Relaxed structures: C2/c ZnSiO3(110) on P21/c La2SiO5(100)

3 cells of ZnSiO3(110) on 2 of La2SiO5(100), with [1-12] along [010]; the film is strained by +2.9% and +0.3% in the plane and −0.9% along its normal. The learned potential PET-MAD placed the film on the substrate, for up to three pairs of terminations. DFT then relaxed up to 6 Å on each side of the interface, with the rest of the substrate held and the rest of the film rigid, and the same atoms of each slab alone.

The interface (48 La, 228 O, 60 Si and 36 Zn atoms), relaxed in r2SCAN+rVV10:
372
Lattice="0 7.5015 0 -14.0234 0 0 0 0 60.48" pbc="T T F"
O -7.329 1.685 7.946
O -0.318 1.685 7.946
O -10.835 2.057 7.936
O -3.823 2.057 7.936
O -8.642 4.184 7.896
O -1.63 4.184 7.896
La -10.946 4.416 7.915
La -3.935 4.416 7.915
La -7.441 6.833 7.913
La -0.429 6.833 7.913
O -12.148 7.061 7.893
O -5.136 7.061 7.893
Si -11.028 0.573 8.526
Si -4.016 0.573 8.526
Si -7.521 3.172 8.53
Si -0.51 3.172 8.53
O -13.211 4.177 8.563
O -6.2 4.177 8.563
O -9.707 7.069 8.562
O -2.695 7.069 8.562
O -11.273 0.82 10.169
O -4.261 0.82 10.169
O -7.767 2.931 10.174
O -0.756 2.931 10.174
O -10.892 4.634 10.166
O -3.881 4.634 10.166
O -7.386 6.611 10.165
O -0.374 6.611 10.165
La -13.231 4.695 11.049
La -6.219 4.695 11.049
La -9.725 6.557 11.047
La -2.714 6.557 11.047
La -13.505 1.007 11.292
La -6.493 1.007 11.292
La -9.999 2.742 11.296
La -2.987 2.742 11.296
O -8.762 0.927 12.177
O -1.751 0.927 12.177
O -12.268 2.817 12.179
O -5.256 2.817 12.179
O -8.498 4.762 12.246
O -1.486 4.762 12.246
O -12.003 6.491 12.246
O -4.991 6.491 12.246
O -13.409 0.531 13.758
O -6.398 0.531 13.758
O -9.903 3.22 13.758
O -2.892 3.22 13.758
Si -8.691 4.335 13.81
Si -1.679 4.335 13.81
Si -12.196 6.917 13.81
Si -5.185 6.917 13.81
O -10.931 0.281 14.388
O -3.919 0.281 14.388
O -7.425 3.47 14.388
O -0.413 3.47 14.388
La -8.595 1.155 14.605
La -1.583 1.155 14.605
La -12.101 2.596 14.605
La -5.089 2.596 14.605
O -12.435 5.646 14.765
O -8.929 5.607 14.765
O -5.423 5.646 14.765
O -1.917 5.607 14.765
O -13.738 1.856 16.395
O -10.232 1.895 16.395
O -6.726 1.856 16.395
O -3.22 1.895 16.395
La -7.06 4.905 16.555
La -0.048 4.905 16.555
La -10.566 6.347 16.555
La -3.554 6.347 16.555
O -11.736 4.032 16.773
O -4.724 4.032 16.773
O -8.23 7.221 16.773
O -1.218 7.221 16.773
Si -13.976 0.585 17.35
Si -6.964 0.585 17.35
Si -10.47 3.166 17.35
Si -3.459 3.166 17.35
O -9.257 4.281 17.402
O -2.246 4.281 17.402
O -12.763 6.971 17.402
O -5.751 6.971 17.402
O -7.161 0.994 18.927
O -0.149 0.994 18.927
O -10.667 2.757 18.927
O -3.655 2.757 18.927
O -13.908 4.699 18.983
O -6.896 4.699 18.983
O -10.402 6.553 18.983
O -3.39 6.553 18.983
La -9.161 4.686 19.876
La -2.149 4.686 19.876
La -12.667 6.566 19.876
La -5.655 6.566 19.876
La -9.456 0.935 20.078
La -2.444 0.935 20.078
La -12.962 2.816 20.078
La -5.95 2.816 20.078
O -11.721 0.948 20.971
O -4.709 0.948 20.971
O -8.215 2.802 20.971
O -1.203 2.802 20.971
O -11.456 4.744 21.027
O -4.444 4.744 21.027
O -7.95 6.508 21.027
O -0.938 6.508 21.027
O -9.36 0.531 22.552
O -2.348 0.531 22.552
O -12.865 3.22 22.552
O -5.854 3.22 22.552
Si -11.652 4.335 22.604
Si -4.641 4.335 22.604
Si -8.147 6.917 22.604
Si -1.135 6.917 22.604
O -13.893 0.281 23.181
O -6.881 0.281 23.181
O -10.387 3.47 23.181
O -3.375 3.47 23.181
La -11.557 1.155 23.399
La -4.545 1.155 23.399
La -8.051 2.596 23.399
La -1.04 2.596 23.399
O -11.891 5.607 23.559
O -8.385 5.646 23.559
O -4.879 5.607 23.559
O -1.373 5.646 23.559
O -13.194 1.895 25.189
O -9.688 1.856 25.189
O -6.182 1.895 25.189
O -2.676 1.856 25.189
La -10.022 4.905 25.349
La -3.01 4.905 25.349
La -13.528 6.347 25.349
La -6.516 6.347 25.349
O -7.686 4.032 25.566
O -0.674 4.032 25.566
O -11.192 7.221 25.566
O -4.18 7.221 25.566
Si -9.926 0.585 26.144
Si -2.915 0.585 26.144
Si -13.432 3.166 26.144
Si -6.421 3.166 26.144
O -12.219 4.281 26.195
O -5.208 4.281 26.195
O -8.713 6.971 26.195
O -1.702 6.971 26.195
O -3.139 0.944 27.741
O -10.118 1.037 27.709
O -13.627 2.7 27.683
O -6.593 2.786 27.741
O -9.809 4.702 27.766
O -2.903 4.722 27.822
O -13.393 6.571 27.784
O -6.315 6.614 27.827
La -12.094 4.724 28.597
La -5.164 4.736 28.663
La -8.638 6.631 28.671
La -12.44 0.95 28.834
La -1.9 2.76 28.846
La -1.6 6.455 28.764
La -8.871 2.851 28.933
La -5.381 0.97 29.073
O -0.235 4.415 29.639
O -11.029 6.611 29.703
O -0.686 0.894 29.753
O -7.62 0.993 29.776
O -11.187 2.86 29.753
O -4.107 2.916 29.79
O -7.556 4.827 29.83
O -3.85 6.544 30.278
Si -0.578 4.402 31.25
Si -11.025 7.043 31.3
O -9.85 0.651 31.429
O -1.683 3.203 31.397
Si -7.573 4.451 31.449
O -1.209 5.9 31.361
O -12.355 0.525 31.513
O -5.493 0.534 31.523
O -8.789 3.317 31.551
O -6.245 3.57 31.695
Si -4.145 7.168 31.79
La -11.049 2.813 32.015
La -0.708 0.586 32.065
La -3.98 3.577 32.082
O -13.303 3.913 32.139
O -11.046 5.647 32.109
La -7.651 0.974 32.203
O -7.767 5.801 32.316
O -3.092 0.799 32.41
O -4.262 6.001 32.924
Zn -12.49 5.323 33.31
O -0.033 6.279 33.652
O -9.226 7.448 33.947
O -4.855 2.542 34.019
Zn -7.962 5.93 34.307
Zn -3.286 1.329 34.396
O -10.252 2.381 34.4
O -6.228 4.87 34.588
Zn -5.074 6.484 34.69
O -1.311 0.573 34.75
O -2.201 3.061 34.756
O -6.683 0.155 34.888
Si -9.887 0.907 35.024
O -11.571 5.193 35.035
Si -5.497 3.547 35.115
Si -0.74 6.568 35.055
Zn -0.626 2.177 35.444
O -1.95 5.57 35.5
Zn -10.261 3.89 35.604
O -11.246 0.276 35.7
O -3.95 0.233 35.884
Si -2.599 4.127 35.927
O -6.502 2.633 36.022
O -13.164 3.015 36.032
O -4.224 4.154 35.987
O -8.758 5.124 36.013
Si -7.12 1.101 36.136
Si -11.951 6.353 36.104
O -8.764 1.174 36.203
O -13.58 6.516 36.177
Si -3.405 0.08 37.411
O -11.021 2.757 37.437
O -2.01 3.648 37.366
O -1.755 0.184 37.476
Si -12.692 2.628 37.504
Si -8.075 5.016 37.49
O -6.454 5.162 37.48
O -6.624 0.706 37.619
O -11.421 5.953 37.572
O -13.219 1.125 37.902
O -3.889 6.106 37.909
O -8.483 3.505 37.995
Zn -5.679 2.246 38.4
Zn -0.956 4.796 38.447
Zn -10.301 7.23 38.447
Si -0.506 0.353 38.541
O -3.917 1.203 38.495
Si -5.202 5.347 38.53
Si -9.821 2.817 38.604
O -8.639 6.088 38.601
O -13.262 3.627 38.668
O -4.753 3.851 38.984
O -0.074 6.379 39.049
O -9.463 1.324 39.087
Zn -7.622 0.255 39.279
Zn -2.947 2.755 39.279
Zn -12.296 5.256 39.279
O -1.058 1.353 39.711
O -10.406 3.854 39.711
O -5.732 6.354 39.711
O -6.471 1.643 40.172
O -1.796 4.143 40.172
O -11.145 6.644 40.172
Zn -4.576 0.236 40.604
Zn -13.925 2.737 40.604
Zn -9.25 5.237 40.604
O -12.112 1.656 40.837
O -7.438 4.156 40.837
O -2.764 6.657 40.837
Si -11.663 0.176 41.327
O -3.577 1.88 41.257
Si -6.989 2.677 41.327
O -12.926 4.381 41.257
Si -2.314 5.177 41.327
O -8.251 6.881 41.257
Zn -1.873 0.747 41.451
Zn -11.222 3.248 41.451
Zn -6.547 5.748 41.451
O -8.252 1.931 42.051
O -3.578 4.432 42.051
O -12.927 6.932 42.051
O -10.425 0.382 42.382
Si -8.793 0.423 42.401
O -0.784 2.055 42.356
O -5.75 2.883 42.382
Si -4.118 2.923 42.401
O -10.133 4.556 42.356
Si -13.467 5.424 42.401
O -1.076 5.383 42.382
O -5.458 7.056 42.356
Si -0.263 1.722 43.849
Si -9.612 4.223 43.849
Si -4.938 6.723 43.849
O -8.271 0.088 43.893
O -12.654 1.765 43.869
O -3.596 2.589 43.893
O -7.98 4.265 43.869
O -12.945 5.089 43.893
O -3.305 6.766 43.869
O -0.801 0.214 44.202
O -10.15 2.714 44.202
O -5.476 5.215 44.202
Zn -7.184 1.397 44.801
Zn -2.51 3.898 44.801
Zn -11.859 6.398 44.801
Si -11.415 1.967 44.923
Si -6.74 4.468 44.923
Si -2.066 6.968 44.923
O -5.48 0.264 44.994
O -0.805 2.764 44.994
O -10.154 5.265 44.994
O -10.964 0.488 45.412
O -6.289 2.989 45.412
O -1.615 5.489 45.412
Zn -4.475 1.904 45.646
Zn -13.824 4.404 45.646
Zn -9.15 6.905 45.646
O -2.585 0.502 46.078
O -11.934 3.002 46.078
O -7.26 5.503 46.078
O -7.998 0.792 46.538
O -3.324 3.292 46.538
O -12.673 5.793 46.538
Zn -1.429 1.885 46.971
Zn -10.778 4.386 46.971
Zn -6.104 6.886 46.971
O -13.64 0.804 47.204
O -8.966 3.305 47.204
O -4.291 5.805 47.204
O -5.125 1.019 47.696
Si -8.553 1.818 47.68
O -0.45 3.52 47.696
Si -3.878 4.319 47.68
O -9.799 6.02 47.696
Si -13.227 6.819 47.68
Zn -12.748 2.373 47.826
Zn -8.073 4.874 47.826
Zn -3.399 7.375 47.826
O -9.869 1.093 48.325
O -5.195 3.594 48.325
O -0.52 6.094 48.325
O -2.267 1.13 48.661
O -11.616 3.631 48.661
O -6.941 6.131 48.661
O -7.335 1.961 48.792
Si -5.698 2.104 48.779
O -2.661 4.462 48.792
Si -1.023 4.605 48.779
O -12.01 6.962 48.792
Si -10.372 7.105 48.779
Si -1.843 0.858 50.204
Si -11.192 3.358 50.204
Si -6.518 5.859 50.204
O -0.212 0.776 50.319
O -5.135 1.988 50.301
O -9.561 3.277 50.319
O -0.46 4.489 50.301
O -4.887 5.777 50.319
O -9.809 6.989 50.301
O -11.844 1.924 50.607
O -7.17 4.425 50.607
O -2.496 6.925 50.607
Zn -8.544 0.81 50.911
Zn -3.87 3.311 50.911
Zn -13.219 5.811 50.911
O -2.358 2.096 51.114
O -11.707 4.596 51.114
O -7.032 7.097 51.114
Si -13.053 1.172 51.448
Si -8.379 3.673 51.448
Si -3.704 6.173 51.448
Zn -5.678 0.798 51.76
Zn -1.004 3.299 51.76
Zn -10.353 5.799 51.76
O -7.808 2.214 51.906
O -3.133 4.715 51.906
O -12.482 7.215 51.906
O -13.691 2.204 52.487
O -9.017 4.705 52.487
O -4.342 7.205 52.487

The strained slab of C2/c ZnSiO3(110) alone (108 O, 36 Si and 36 Zn atoms), relaxed in r2SCAN+rVV10:
180
Lattice="0 7.5015 0 -14.0234 0 0 0 0 32" pbc="T T F"
O -0.225 5.17 6.6
O -4.672 2.489 6.701
O -9.178 7.311 6.714
O -10.248 2.366 7.196
O -1.446 0.121 7.284
O -6.078 4.92 7.252
Zn -7.796 6.178 7.321
Zn -3.313 1.353 7.366
Zn -13.036 4.07 7.458
Si -9.816 0.891 7.703
Si -5.4 3.49 7.699
Si -0.792 6.184 7.696
O -2.058 2.71 8.042
O -6.56 0.007 8.069
O -11.501 5.05 8.051
Zn -9.916 3.896 8.158
Zn -0.611 1.44 8.384
Zn -5.131 6.238 8.372
O -11.148 0.235 8.453
O -6.496 2.677 8.623
O -1.878 5.372 8.636
O -4.207 4.129 8.75
O -13.539 6.615 8.708
O -13.271 2.732 8.836
O -3.905 0.201 8.862
O -8.642 5.166 8.869
Si -11.906 6.386 8.897
O -8.741 1.19 8.954
Si -7.115 1.204 8.998
Si -2.58 3.936 8.952
O -1.714 0.284 10.345
Si -3.361 0.107 10.382
Si -12.694 2.617 10.364
O -11.061 2.737 10.363
Si -8.058 5.066 10.376
O -6.409 5.242 10.355
O -6.684 0.96 10.542
O -2.187 3.612 10.492
O -11.548 6.126 10.461
O -13.224 1.133 10.812
O -3.867 6.115 10.844
O -8.503 3.57 10.878
Zn -1.008 4.831 11.342
Zn -10.329 7.307 11.307
Zn -5.665 2.323 11.35
O -13.293 3.703 11.433
Si -0.504 0.397 11.472
O -3.915 1.184 11.478
Si -9.847 2.868 11.487
Si -5.196 5.387 11.477
O -8.628 6.155 11.464
O -4.785 3.9 11.949
O -0.113 6.406 11.939
O -9.462 1.379 11.978
Zn -7.63 0.308 12.188
Zn -2.956 2.809 12.188
Zn -12.304 5.309 12.188
O -1.066 1.407 12.62
O -10.415 3.907 12.62
O -5.74 6.408 12.62
O -6.479 1.697 13.081
O -1.804 4.197 13.081
O -11.153 6.698 13.081
Zn -4.584 0.29 13.513
Zn -13.933 2.791 13.513
Zn -9.259 5.291 13.513
O -12.121 1.709 13.746
O -7.446 4.21 13.746
O -2.772 6.71 13.746
Si -11.671 0.23 14.236
O -3.585 1.934 14.167
Si -6.997 2.73 14.236
O -12.934 4.434 14.167
Si -2.322 5.231 14.236
O -8.259 6.935 14.167
Zn -1.881 0.801 14.36
Zn -11.23 3.301 14.36
Zn -6.556 5.802 14.36
O -8.261 1.985 14.96
O -3.586 4.485 14.96
O -12.935 6.986 14.96
O -10.433 0.436 15.291
Si -8.801 0.476 15.31
O -0.792 2.109 15.265
O -5.758 2.936 15.291
Si -4.126 2.977 15.31
O -10.141 4.609 15.265
O -1.084 5.437 15.291
Si -13.475 5.478 15.31
O -5.466 7.11 15.265
O -8.279 0.142 16.802
O -12.662 1.818 16.778
Si -0.271 1.776 16.758
O -3.604 2.642 16.802
Si -9.62 4.276 16.758
O -7.988 4.319 16.778
O -12.953 5.143 16.802
Si -4.946 6.777 16.758
O -3.313 6.819 16.778
O -0.81 0.267 17.111
O -10.159 2.768 17.111
O -5.484 5.268 17.111
Zn -7.193 1.451 17.71
Zn -2.518 3.952 17.71
Zn -11.867 6.452 17.71
Si -11.423 2.021 17.832
Si -6.748 4.522 17.832
Si -2.074 7.022 17.832
O -5.488 0.318 17.903
O -0.814 2.818 17.903
O -10.162 5.319 17.903
O -10.972 0.542 18.321
O -6.298 3.043 18.321
O -1.623 5.543 18.321
Zn -4.483 1.958 18.555
Zn -13.832 4.458 18.555
Zn -9.158 6.959 18.555
O -2.594 0.556 18.987
O -11.942 3.056 18.987
O -7.268 5.557 18.987
O -8.007 0.845 19.447
O -3.332 3.346 19.447
O -12.681 5.846 19.447
Zn -1.438 1.939 19.88
Zn -10.786 4.44 19.88
Zn -6.112 6.94 19.88
O -13.649 0.858 20.113
O -8.974 3.358 20.113
O -4.3 5.859 20.113
O -5.133 1.073 20.605
Si -8.561 1.872 20.589
O -0.458 3.574 20.605
Si -3.887 4.372 20.589
O -9.807 6.074 20.605
Si -13.236 6.873 20.589
Zn -12.756 2.427 20.735
Zn -8.082 4.928 20.735
Zn -3.407 7.428 20.735
O -9.878 1.147 21.234
O -5.203 3.647 21.234
O -0.529 6.148 21.234
O -2.275 1.184 21.57
O -11.624 3.685 21.57
O -6.95 6.185 21.57
O -7.343 2.015 21.701
Si -5.706 2.158 21.688
O -2.669 4.515 21.701
Si -1.031 4.658 21.688
O -12.018 7.016 21.701
Si -10.38 7.159 21.688
Si -1.851 0.911 23.113
Si -11.2 3.412 23.113
Si -6.526 5.912 23.113
O -0.22 0.83 23.228
O -5.143 2.042 23.21
O -9.569 3.331 23.228
O -0.468 4.542 23.21
O -4.895 5.831 23.228
O -9.817 7.043 23.21
O -11.853 1.978 23.516
O -7.178 4.478 23.516
O -2.504 6.979 23.516
Zn -8.553 0.864 23.82
Zn -3.878 3.364 23.82
Zn -13.227 5.865 23.82
O -2.366 2.15 24.024
O -11.715 4.65 24.024
O -7.041 7.151 24.024
Si -13.061 1.226 24.357
Si -8.387 3.726 24.357
Si -3.713 6.227 24.357
Zn -5.686 0.852 24.669
Zn -1.012 3.352 24.669
Zn -10.361 5.853 24.669
O -7.816 2.268 24.815
O -3.141 4.769 24.815
O -12.49 7.269 24.815
O -13.7 2.258 25.397
O -9.025 4.758 25.397
O -4.351 7.259 25.397
